Relaxed structures: LaIr2GeSi

One point defect at a time was put into LaIr2GeSi: Ir-on-Si antisite; Ge vacancy; Ir vacancy. The perfect cell has 25 atoms. Its lattice was held, and the atoms relaxed.

A neutral Ir-on-Si antisite in LaIr2GeSi (I4mm), 25-atom cell, relaxed in r2SCAN:
{"group": "I4", "cell": {"a": 9.299, "c": 10.508}, "sites": [["Ge", "2a", 0, 0, 0.7665], ["Ge", "8c", 0.1005, 0.3027, 0.2749], ["Ir", "2a", 0, 0, 0.9893], ["Ir", "4b", 0, 0.5, 0.1435], ["Ir", "8c", 0.0994, 0.7977, 0.638], ["Ir", "8c", 0.0998, 0.8014, 0.1511], ["La", "2a", 0, 0, 0.3992], ["La", "8c", 0.0984, 0.2933, 0.9005], ["Si", "8c", 0.1031, 0.3032, 0.5344]]}

A neutral Ir-on-Si antisite in LaIr2GeSi (I4mm), 25-atom cell, relaxed in PBEsol:
{"group": "I4", "cell": {"a": 9.234, "c": 10.408}, "sites": [["Ge", "2a", 0, 0, 0.7664], ["Ge", "8c", 0.1005, 0.303, 0.278], ["Ir", "2a", 0, 0, 0.9907], ["Ir", "4b", 0, 0.5, 0.1439], ["Ir", "8c", 0.0996, 0.8019, 0.1509], ["Ir", "8c", 0.0998, 0.7972, 0.6377], ["La", "2a", 0, 0, 0.4], ["La", "8c", 0.0986, 0.2934, 0.9003], ["Si", "8c", 0.1032, 0.3037, 0.5313]]}

A neutral Ge vacancy in LaIr2GeSi (I4mm), 25-atom cell, relaxed in r2SCAN:
{"group": "I4", "cell": {"a": 9.299, "c": 10.508}, "sites": [["Ge", "8c", 0.1042, 0.3037, 0.6724], ["Ir", "4b", 0, 0.5, 0.0417], ["Ir", "8c", 0.0983, 0.7972, 0.5476], ["Ir", "8c", 0.1, 0.8027, 0.036], ["La", "2a", 0, 0, 0.7993], ["La", "8c", 0.0983, 0.2897, 0.2963], ["Si", "2a", 0, 0, 0.4382], ["Si", "8c", 0.0997, 0.3017, 0.9326]]}

A neutral Ge vacancy in LaIr2GeSi (I4mm), 25-atom cell, relaxed in PBEsol:
{"group": "I4", "cell": {"a": 9.234, "c": 10.408}, "sites": [["Ge", "8c", 0.1044, 0.3037, 0.6746], ["Ir", "4b", 0, 0.5, 0.0419], ["Ir", "8c", 0.0982, 0.7974, 0.5473], ["Ir", "8c", 0.099, 0.8046, 0.0378], ["La", "2a", 0, 0, 0.7979], ["La", "8c", 0.0989, 0.2902, 0.2966], ["Si", "2a", 0, 0, 0.434], ["Si", "8c", 0.0997, 0.3015, 0.93]]}

A neutral Ir vacancy in LaIr2GeSi (I4mm), 25-atom cell, relaxed in r2SCAN:
24
Lattice="-2.0794 6.2381 5.254 -6.2381 -2.0794 5.254 2.0794 -6.2381 5.254" pbc="T T T"
Ir 0.024 -2.095 2.548
Ir -2.026 -0.015 2.558
Ge 0 0 3.971
La -2.106 2.095 5.224
La -2.102 -2.086 5.256
Si -4.177 0.004 6.638
Si 0 0 6.611
Si -4.141 4.154 6.638
Si -4.06 -4.163 6.776
Si -0.099 -4.154 6.776
Ir -4.212 -2.064 7.812
Ir 0.038 -2.047 7.791
Ir -6.262 0.015 7.802
Ir -2.096 -0.031 7.813
Ir -4.159 2.079 7.807
Ge -2.076 -6.071 8.987
Ge -2.083 -2.247 8.987
Ge -6.223 2.094 9.19
Ge -2.095 2.065 9.19
La -4.132 -4.174 10.478
La -4.136 0.007 10.51
La 0 0 10.464
Ir -6.276 -0.032 13.045
Ir -4.142 -2.048 13.067

A neutral Ir vacancy in LaIr2GeSi (I4mm), 25-atom cell, relaxed in PBEsol:
24
Lattice="-2.0648 6.1943 5.2041 -6.1943 -2.0648 5.2041 2.0648 -6.1943 5.2041" pbc="T T T"
Ir 0.027 -2.081 2.518
Ir -2.008 -0.025 2.527
Ge 0 0 3.948
La -2.088 -2.06 5.2
La -2.077 2.081 5.18
Si -4.147 0.013 6.53
Si 0 0 6.533
Si -4.112 4.117 6.53
Si -4 -4.135 6.699
Si -0.129 -4.125 6.699
Ir -4.186 -2.04 7.732
Ir 0.044 -2.029 7.73
Ir -6.221 0.016 7.722
Ir -2.084 -0.03 7.744
Ir -4.13 2.065 7.732
Ge -2.059 -6.005 8.918
Ge -2.071 -2.254 8.918
Ge -6.17 2.076 9.141
Ge -2.089 2.053 9.141
La -4.118 -4.146 10.384
La -4.107 -0.005 10.404
La 0 0 10.363
Ir -4.11 -2.035 12.948
Ir -6.238 -0.035 12.934
